Relaxed surfaces of HfC4Al4 (P-3m1)

Miller indices refer to the conventional cell with roughly a = 3.3 Å, c = 10.9 Å. A slab's termination, or an adsorbate's site, needn't be the most stable one. Unless it was free, the lattice is the bulk crystal's, which may come from another functional.

A (0001) slab (4 Al, 4 C and 1 Hf atoms), relaxed in r2SCAN:
9
Lattice="3.3315 0 0 -1.6657 2.8851 0 0 0 24.1075" pbc="T T F"
Al 1.666 0.962 7.597
C 0 1.923 7.809
Al 0 1.923 9.757
C 1.666 0.962 10.702
Hf 0 0 12.054
C 0 1.923 13.406
Al 1.666 0.962 14.35
C 1.666 0.962 16.298
Al 0 1.923 16.511
